Relaxed structures: amorphous Sb42Ge13Te34Se11

A learned potential made each cell by melting and quenching, and DFT then relaxed it at 0 K.

A cell of the glass, with its volume free (13 Ge, 42 Sb, 11 Se and 34 Te atoms), relaxed in r2SCAN+rVV10:
100
Lattice="14.8529 0 0 0 14.8529 0 0 0 14.8529" pbc="T T T"
Sb 3.224 11.345 0.09
Sb 6.597 7.969 0.432
Se 14.298 7.842 0.66
Sb 2.207 4.388 0.884
Te 10.868 6.202 1.047
Te 0.058 12.086 1.136
Sb 7.116 12.347 1.225
Te 6.725 5.192 1.332
Ge 9.174 4.119 1.407
Te 3.273 8.926 1.538
Sb 10.978 10.717 1.51
Sb 12.182 13.367 1.583
Te 9.654 0.192 1.882
Te 6.285 2.003 2.04
Te 0.475 0.638 2.195
Sb 3.249 1.857 2.185
Te 0.079 4.328 2.838
Ge 0.354 8.762 2.817
Sb 4.711 12.85 2.795
Te 7.515 9.224 2.931
Sb 12.299 5.586 3.394
Te 3.697 6.039 3.512
Sb 4.44 10.139 3.847
Ge 1.141 6.576 3.863
Sb 8.599 6.816 3.945
Sb 11.654 1.731 4.025
Se 12.931 8.015 3.998
Te 12.102 11.636 4.032
Te 9.43 3.577 4.137
Ge 7.584 1.421 4.328
Sb 9.463 12.841 4.472
Te 1.775 11.177 4.652
Te 6.056 13.463 5.256
Te 2.108 2.083 5.37
Ge 6.875 6.067 5.891
Te 10.543 0.083 6.02
Ge 4.371 5.927 6.001
Se 12.833 3.05 6.129
Se 6.03 2.302 6.232
Sb 14.695 6.757 6.225
Sb 9.955 8.129 6.237
Sb 14.369 13.902 6.315
Sb 6.464 10.78 6.426
Sb 2.454 13.443 6.373
Se 11.12 5.839 6.794
Sb 1.186 9.279 6.898
Te 9.154 11.473 6.946
Sb 3.897 8.325 7.044
Sb 14.793 1.776 7.208
Sb 3.594 3.636 7.295
Ge 7.298 4.039 7.268
Se 13.1 10.517 7.269
Se 7.579 7.829 7.406
Sb 9.489 3.003 8.346
Te 1.27 5.12 8.26
Ge 12.94 8.633 8.845
Sb 13.694 12.577 8.832
Te 2.823 12.174 8.913
Sb 5.657 11.673 9.122
Te 6.972 0.074 9.246
Te 5.852 5.058 9.291
Sb 10.447 5.492 9.315
Sb 10.876 13.379 9.441
Sb 3.105 7.12 9.492
Te 9.308 9.22 9.681
Sb 0.792 8.812 9.932
Te 12.591 3.824 10.191
Te 4.562 1.104 10.311
Te 14.703 0.529 10.717
Te 5.088 9.367 10.752
Sb 8.528 2.176 10.919
Ge 10.413 11.151 11.007
Ge 7.732 12.945 11.03
Ge 6.01 3.149 11.09
Te 12.922 10.22 11.127
Sb 7.409 7.661 11.224
Sb 11.936 0.579 11.35
Sb 0.041 6.536 11.568
Te 2.47 3.631 11.669
Te 12.364 7.675 12.243
Se 5.579 13.08 12.41
Te 9.05 4.673 12.565
Te 1.727 10.124 12.767
Se 9.05 14.187 12.821
Se 4.931 6.714 12.865
Sb 11.864 4.534 12.953
Sb 0.345 13.509 12.997
Sb 4.747 4.18 13.337
Te 12.427 13.396 13.326
Te 9.408 10.963 13.488
Sb 9.002 8.156 13.618
Sb 0.493 3.309 13.666
Sb 1.633 7.553 13.871
Sb 5.86 10.82 13.883
Sb 6.893 14.637 14.265
Se 11.914 2.378 14.412
Te 3.601 0.666 14.492
Ge 0.972 0.775 14.51
Ge 9.455 2.078 14.702
Sb 13.322 10.185 14.668

A cell of the glass, with its volume free (13 Ge, 42 Sb, 11 Se and 34 Te atoms), relaxed in r2SCAN+rVV10:
100
Lattice="14.8303 0 0 0 14.8303 0 0 0 14.8303" pbc="T T T"
Te 0.045 6.638 0.103
Sb 7.143 11.525 0.07
Ge 0.04 3.934 0.243
Sb 12.041 3.543 0.624
Se 4.594 11.339 0.707
Sb 6.074 3.222 0.82
Se 7.902 9.227 1.044
Ge 13.699 9.337 1.136
Sb 1.426 14.023 1.11
Se 3.796 8.346 1.401
Te 6.282 5.926 1.519
Sb 4.338 13.832 1.561
Te 2.623 1.749 1.851
Te 11.455 7.815 1.989
Se 12.891 11.738 1.974
Sb 9.762 4.733 2.063
Sb 10.056 10.563 2.063
Se 8.07 12.631 2.224
Te 12.662 1.088 2.278
Sb 8.218 2.327 2.542
Sb 3.598 5.971 2.505
Sb 1.921 9.53 2.769
Sb 10.351 0.186 3.595
Te 0.589 7.139 3.568
Sb 6.065 10.657 3.858
Sb 7.735 8.299 4.308
Te 1.181 13.118 4.335
Se 12.922 4.74 4.384
Sb 13.712 11.372 4.368
Te 4.52 3.739 4.663
Ge 10.536 4.553 4.678
Te 6.944 14.788 4.838
Sb 7.272 3.943 4.876
Sb 4.051 14.626 4.889
Te 0.996 2.828 4.977
Sb 9.793 10.235 4.986
Te 3.618 9.781 5.125
Sb 4.352 6.806 5.206
Sb 14.033 0.308 5.45
Sb 11.971 8.328 5.444
Ge 10.19 2.16 5.498
Te 11.828 13.172 5.607
Sb 1.583 6.511 6.16
Sb 6.797 12.064 6.279
Ge 13.81 3.795 6.416
Ge 10.331 6.42 6.403
Ge 2.565 1.307 6.56
Sb 7.847 1.858 6.863
Sb 8.207 7.902 7.135
Te 0.828 9.093 7.183
Sb 4.197 12.833 7.179
Te 12.131 1.919 7.306
Sb 6.53 5.604 7.538
Sb 0.856 14.375 7.717
Te 3.817 3.062 8.013
Ge 13.051 8.838 7.953
Te 14.218 5.52 8.337
Sb 9 13.129 8.472
Te 13.27 11.421 8.606
Sb 11.243 5.236 8.702
Te 6.053 10.257 8.693
Se 5.352 14.411 8.921
Te 8.459 4.32 9.153
Te 0.082 1.613 9.459
Te 4.611 6.514 9.556
Sb 3.089 9.726 9.731
Sb 10.489 10.921 9.788
Sb 11.514 7.672 10.218
Sb 6.775 12.533 10.198
Te 9.878 0.283 10.371
Sb 2.736 1.996 10.42
Te 2.099 12.339 10.395
Sb 8.459 7.884 10.469
Sb 1.784 4.734 10.929
Te 0.846 8.239 10.95
Ge 14.585 11.171 11.324
Ge 11.024 12.987 11.425
Te 6.061 2.758 11.55
Se 13.338 13.619 11.551
Ge 5.53 5.371 11.718
Se 8.679 10.164 11.702
Te 4.569 9.723 12.218
Te 14.357 3.738 12.399
Ge 13.453 6.57 12.561
Te 7.403 6.785 12.907
Ge 3.316 12.148 12.992
Te 1.374 0.121 13.218
Sb 11.238 1.847 13.179
Te 3.369 5.496 13.219
Se 11.293 5.481 13.422
Te 12.695 9.42 13.421
Sb 8.065 3.426 13.532
Sb 2.205 8.488 13.466
Sb 3.475 1.933 13.917
Te 10.388 12.693 13.947
Te 5.452 14.738 13.936
Se 8.974 1.064 14.216
Sb 10.418 7.87 14.154
Te 1 11.125 14.217
Sb 12.749 14.318 14.167

A cell of the glass, with its volume free (13 Ge, 42 Sb, 11 Se and 34 Te atoms), relaxed in r2SCAN+rVV10:
100
Lattice="14.7567 0 0 0 14.7567 0 0 0 14.7567" pbc="T T T"
Te 7.229 0.528 -0.001
Sb 7.312 3.355 0.03
Sb 12.87 6.815 0.132
Sb 4.137 8.194 0.281
Te 14.056 12.895 0.371
Te 1.31 9.567 0.996
Sb 3.828 3.921 1.057
Sb 12.321 9.468 1.295
Te 9.544 8.801 1.363
Ge 11.357 14.009 1.37
Sb 12.44 3.481 1.496
Te 1.009 3.457 1.603
Te 9.565 4.318 1.587
Ge 8.951 0.007 1.985
Te 7.423 12.582 2.111
Te 3.619 13.92 2.117
Te 3.726 6.383 2.417
Se 5.214 9.98 2.505
Sb 1.049 0.148 2.703
Ge 9.237 10.912 3.023
Te 12.639 1.243 3.25
Sb 6.927 6.074 3.267
Ge 0.204 6.788 3.339
Sb 7.424 1.812 3.498
Sb 4.305 2.487 3.541
Te 12.359 5.568 3.542
Te 11.374 12.287 3.535
Ge 6.365 8.572 4.123
Sb 3.114 9.923 4.153
Sb 1.391 2.567 4.292
Se 14.137 8.979 4.388
Te 0.432 12.824 4.612
Sb 6.478 14.113 4.771
Sb 5.257 4.671 5.225
Te 8.277 9.955 5.271
Sb 8.964 5.808 5.443
Sb 11.752 8.532 5.376
Sb 11.249 2.071 5.619
Te 1.47 6.16 5.69
Se 4.587 8.445 5.729
Sb 3.368 12.378 5.668
Se 8.907 13.872 5.854
Sb 7.666 3.258 6.046
Sb 13.116 4.209 6.336
Te 4.977 0.878 6.838
Te 11.982 10.996 6.83
Sb 0.346 14.671 6.755
Sb 0.549 8.467 7.005
Te 12.328 0.06 7.251
Te 7.188 7.045 7.319
Te 5.679 11.623 7.665
Sb 2.466 10.656 7.762
Sb 12.661 7.214 7.883
Sb 3.599 3.87 8.006
Sb 10.696 4.988 7.982
Ge 8.428 13.973 8.166
Sb 3.89 6.687 8.634
Ge 6.021 14.017 8.581
Te 14.536 3.111 8.72
Sb 0.448 12.558 8.739
Sb 6.235 3.187 9.065
Te 9.539 1.396 9.195
Sb 12.242 9.717 9.357
Se 1.572 7.58 9.455
Sb 9.406 9.32 9.475
Ge 9.216 12.06 9.621
Se 2.636 13.772 9.613
Sb 7.658 5.63 9.779
Sb 14.296 5.627 10.389
Sb 2.406 3.293 10.619
Te 11.52 12.926 10.619
Te 11.435 5.039 10.787
Te 5.92 9.038 10.886
Sb 12.731 2.308 11.084
Ge 1.887 0.678 11.183
Sb 5.17 6.25 11.225
Sb 5.998 14.399 11.269
Sb 4.387 11.478 11.471
Se 7.727 12.32 11.539
Se 14.356 14.743 11.505
Ge 8.372 0.994 11.559
Te 5.014 2.858 11.745
Te 1.579 10.874 11.767
Te 9.925 8.949 12.25
Te 8.782 3.537 12.356
Te 13.625 7.977 12.38
Ge 10.15 14.144 12.538
Te 14.46 3.775 12.815
Se 2.631 6.859 13.157
Ge 1.22 8.755 13.289
Sb 7.383 9.482 13.406
Te 2.863 0.423 13.58
Sb 12.337 11.11 13.579
Te 11.604 1.271 13.771
Ge 14.428 0.658 13.953
Se 4.929 11.622 13.99
Sb 10.088 6.223 14.141
Te 6.738 6.875 14.295
Se 10.116 12.4 14.3
Sb 2.396 12.414 14.608

A cell of the glass, with its volume free (13 Ge, 42 Sb, 11 Se and 34 Te atoms), relaxed in r2SCAN+rVV10:
100
Lattice="14.7136 0 0 0 14.7136 0 0 0 14.7136" pbc="T T T"
Te 6.515 5.155 0.474
Sb 10.823 10.507 0.458
Ge 11.116 4.183 0.637
Te 4.432 10.722 0.671
Te 8.39 11.945 0.675
Te 2.484 7.802 0.982
Te 12.166 12.899 1.307
Te 13.597 4.509 1.436
Sb 6.83 9.734 1.655
Te 7.706 2.073 1.82
Sb 13.345 8.084 1.99
Sb 2.332 5.195 2.149
Sb 8.937 6.963 2.136
Te 14.514 10.64 2.468
Sb 0.903 1.415 2.581
Ge 9.451 4.192 2.564
Se 3.422 2.101 2.669
Sb 5.127 5.28 3.042
Sb 10.878 9.082 3.047
Ge 3.732 12 3.087
Sb 9.195 14.707 3.093
Te 11.61 1.614 3.172
Se 5.672 13.54 3.202
Se 4.989 7.866 3.525
Sb 1.977 9.12 3.49
Te 1.414 13.551 3.55
Sb 14.688 7.125 4.403
Te 11.854 5.5 4.634
Te 7.969 10.56 4.706
Ge 10.236 3.312 4.834
Te 11.453 12.446 4.804
Sb 4.025 0.91 4.943
Ge 13.118 0.085 5.021
Sb 6.392 2.616 4.966
Te 0.048 2.878 4.987
Te 8.031 6.197 5.043
Ge 14.182 11.379 5.246
Se 4.35 10.758 5.282
Ge 6.538 8.37 5.45
Ge 6.214 12.676 5.484
Te 8.15 0.548 5.737
Te 3.201 5.435 5.702
Ge 2.493 2.896 5.982
Ge 10.348 7.232 6.148
Te 13.363 8.926 6.133
Ge 2.111 11.097 6.464
Te 11.63 0.86 7.28
Ge 12.611 4.168 7.434
Sb 0.478 14.599 7.357
Sb 9.206 9.928 7.502
Sb 11.194 12.702 7.615
Sb 6.716 3.7 7.751
Te 0.118 5.719 7.801
Te 2.997 13.294 7.827
Sb 4.726 5.829 8.041
Se 2.642 9.134 7.998
Sb 6.815 8.245 8.231
Te 13.929 12.093 8.249
Se 2.24 2.397 8.314
Te 10.577 5.802 8.468
Sb 5.042 10.522 8.648
Te 7.769 12.223 8.689
Sb 5.14 1.638 9.08
Sb 13.49 7.737 9.197
Sb 9.223 3.172 9.5
Sb 13.545 0.422 9.705
Sb 2.464 4.681 9.791
Se 12.852 2.99 9.918
Ge 1.023 9.268 9.994
Te 10.899 9.921 10.105
Te 7.634 0.74 10.392
Sb 1.812 11.928 11.032
Te 6.093 5.362 11.121
Sb 8.985 11.663 11.216
Sb 10.59 14.107 11.294
Sb 4.39 3.047 11.474
Sb 0.007 3.926 11.476
Se 13.244 6.209 11.515
Te 2.402 7.44 11.462
Sb 4.37 10.574 11.53
Sb 3.127 14.578 11.472
Se 0.723 1.014 11.638
Se 5.738 12.826 11.725
Sb 9.808 6.867 11.763
Sb 8.631 4.205 12.119
Se 12.513 12.486 12.07
Te 7.611 8.561 12.432
Te 13.798 9.593 12.987
Sb 7.115 1.31 13.208
Te 11.27 2.611 13.247
Sb 5.413 7.046 13.429
Sb 0.339 7.104 13.484
Sb 1.109 11.489 13.839
Sb 13.902 13.693 13.896
Sb 9.69 0.25 13.99
Sb 0.042 2.721 14.296
Te 2.585 4.112 14.26
Sb 5.754 13.532 14.263
Te 3.032 14.51 14.286
Te 10.802 6.717 14.457

A cell of the glass, with its volume free (13 Ge, 42 Sb, 11 Se and 34 Te atoms), relaxed in r2SCAN+rVV10:
100
Lattice="14.8957 0 0 0 14.8957 0 0 0 14.8957" pbc="T T T"
Sb 8.021 1.016 0.302
Te 10.579 11.691 0.556
Te 14.752 0.159 0.755
Sb 9.369 5.504 0.842
Te 2.651 9.226 0.845
Sb 4.271 6.806 0.948
Sb 4.322 3.204 1.004
Te 11.591 7.231 1.25
Te 0.197 7.841 1.395
Ge 8.935 13.577 1.48
Sb 2.07 4.988 1.629
Sb 1.205 12.688 1.61
Te 10.65 3.212 2.032
Sb 3.766 0.627 2.117
Sb 13.37 4.136 2.108
Se 7.05 12.12 2.141
Sb 8.55 9.961 2.226
Sb 12.36 10.157 2.599
Ge 14.524 1.7 2.895
Se 6.124 1.206 3.161
Te 14.156 12.184 3.735
Te 6.146 8.992 3.79
Te 9.882 14.368 3.773
Ge 5.083 3.753 3.899
Se 7.254 4.921 3.97
Te 2.013 1.687 4.134
Se 13.449 8.169 4.305
Se 3.674 11.733 4.366
Sb 2.551 9.375 4.471
Se 13.477 0.621 4.729
Te 3.706 6.213 4.662
Sb 10.451 10.857 4.732
Sb 7.261 14.408 4.954
Ge 14.868 9.956 5.117
Se 9.648 6.971 5.225
Ge 11.506 2.006 5.298
Ge 5.894 11.283 5.428
Sb 6.487 6.762 5.601
Te 12.872 4.496 5.896
Sb 2.004 13.569 6.093
Te 7.947 1.938 6.224
Sb 11.424 8.635 6.273
Te 4.428 2.732 6.48
Sb 10.162 4.79 6.538
Sb 2.344 4.667 6.677
Sb 12.252 12.348 6.737
Te 4.597 14.026 7.194
Sb 2.823 8.844 7.345
Sb 13.977 10.249 7.64
Te 5.461 9.726 7.666
Te 11.71 0.824 7.789
Te 0.472 0.213 8.05
Te 8.156 13.181 7.98
Te 1.743 11.46 8.13
Sb 14.41 3.718 8.446
Sb 6.093 4.074 8.382
Te 9.458 9.425 8.515
Sb 9.063 0.914 8.64
Sb 4.006 6.071 8.62
Te 14.809 6.518 8.603
Ge 3.147 1.252 9.079
Sb 10.664 11.922 9.171
Sb 10.239 5.47 9.346
Sb 4.556 12.189 9.521
Sb 11.549 7.984 10.055
Te 5.789 1.881 10.235
Sb 12.065 3.421 10.246
Sb 0.513 13.514 10.403
Te 6.889 6.734 10.458
Ge 6.933 13.274 10.506
Te 1.486 3.068 10.608
Sb 1.884 6.149 10.629
Te 1.936 9.237 10.877
Te 12.752 11.001 11.152
Te 3.17 14.312 11.17
Se 7.58 11.017 11.303
Ge 4.396 10.018 11.451
Te 9.76 14.192 11.643
Te 13.888 0.525 11.781
Sb 8.634 3.537 11.901
Sb 4.761 3.953 12.028
Se 13.502 6.958 12.284
Sb 9.64 7.953 12.26
Ge 5.737 8.042 12.378
Ge 12.408 4.815 12.595
Sb 12.258 13.297 12.83
Ge 10.077 5.43 13.135
Sb 10.209 1.49 13.338
Se 3.974 6.551 13.266
Sb 2.918 2.311 13.537
Se 6.771 3.806 13.747
Sb 12.048 8.683 13.71
Te 4.195 11.443 13.685
Sb 1.207 4.611 13.819
Ge 0.685 8.936 13.79
Sb 7.047 11.668 13.801
Te 6.029 14.631 13.782
Te 14.891 11.621 14.21
Sb 13.706 3.157 14.315
Te 7.201 8.675 14.626

A cell of the glass, with its volume free (13 Ge, 42 Sb, 11 Se and 34 Te atoms), relaxed in r2SCAN+rVV10:
100
Lattice="14.7892 0 0 0 14.7892 0 0 0 14.7892" pbc="T T T"
Sb 12.187 11.657 0.041
Te 6.185 7.853 0.124
Sb 6.319 3.595 0.225
Sb 0.064 5.663 0.323
Ge 8.54 12.771 0.299
Sb 13.833 1.104 0.663
Se 10.849 7.718 0.668
Te 2.89 5.266 0.814
Te 5.148 11.453 1.34
Sb 6.784 14.645 1.252
Ge 2.115 9.965 1.661
Se 11.271 4.146 1.825
Se 0.768 12.022 1.842
Te 1.68 1.139 1.945
Te 14.736 8.135 2.019
Te 8.966 11.143 2.297
Ge 10.421 6.274 2.398
Se 5.479 2.684 2.54
Sb 6.242 9.189 2.682
Sb 11.707 10.674 2.708
Sb 14.547 3.263 2.876
Sb 9.75 1.623 3.037
Te 7.854 5.837 2.965
Te 12.968 14.503 3.387
Sb 4.524 13.254 3.516
Ge 7.588 3.246 3.628
Te 3.78 8.3 3.775
Sb 2.072 4.764 3.992
Ge 0.696 7.075 4.366
Se 11.264 7.224 4.462
Sb 2.23 11.811 4.611
Sb 13.29 5.638 4.746
Te 8.652 14.471 4.774
Sb 11.48 12.531 5.028
Sb 13.656 1.681 5.247
Te 10.995 3.09 5.253
Sb 4.815 6.093 5.294
Te 6.154 11.825 5.313
Sb 1.531 14.544 5.482
Te 4.074 1.065 5.709
Ge 8.745 5.824 5.811
Te 9.461 10.27 5.807
Te 13.9 11.21 6.112
Te 7.095 3.475 6.201
Te 6.882 7.749 6.447
Ge 1.517 8.509 6.389
Sb 3.901 10.658 6.737
Te 1.418 4.321 6.847
Sb 9.5 1.422 7.096
Sb 11.662 9.282 7.209
Sb 5.754 14.292 7.476
Sb 13.528 5.346 7.584
Sb 3.089 6.575 7.56
Te 11.996 14.636 7.601
Ge 1.488 13.913 8.02
Te 10.367 6.777 8.205
Sb 9.503 12.509 8.233
Ge 3.657 12.83 8.281
Te 14.586 7.831 8.414
Sb 14.218 12.355 8.797
Sb 3.779 2.871 9.032
Te 10.648 3.468 9.25
Te 7.004 11.378 9.215
Se 11.067 10.732 9.42
Ge 1.826 1.032 9.522
Sb 7.899 7.73 9.468
Te 14.634 2.699 9.692
Te 5.992 1.273 9.813
Te 7.015 5.023 9.787
Sb 1.357 10.454 9.983
Sb 12.277 1.215 10.252
Sb 9.347 14.44 10.466
Ge 11.909 7.831 10.634
Te 4.849 8.333 10.805
Sb 3.514 12.194 10.84
Se 12.895 5.637 11.351
Sb 6.869 13.188 11.412
Sb 3.071 4.236 11.498
Sb 9.056 3.095 11.571
Se 13.36 13.658 11.586
Te 2.163 14.542 11.813
Sb 11.024 12.609 11.943
Sb 5.395 5.82 11.989
Te 9.48 7.906 12.021
Sb 0.286 6.849 12.367
Ge 0.49 10.853 12.533
Te 13.335 9.015 13.018
Te 11.466 2.325 13.092
Te 8.12 11.164 13.071
Sb 4.544 2.009 13.186
Sb 9.054 5.459 13.322
Sb 5.074 9.881 13.289
Te 0.319 2.799 13.383
Te 2.244 9.163 13.818
Sb 11.781 5.126 14.062
Sb 14.685 13.083 14.349
Se 4.85 14.282 14.428
Se 10.697 13.839 14.54
Se 8.164 1.73 14.764
Ge 2.519 2.766 14.77
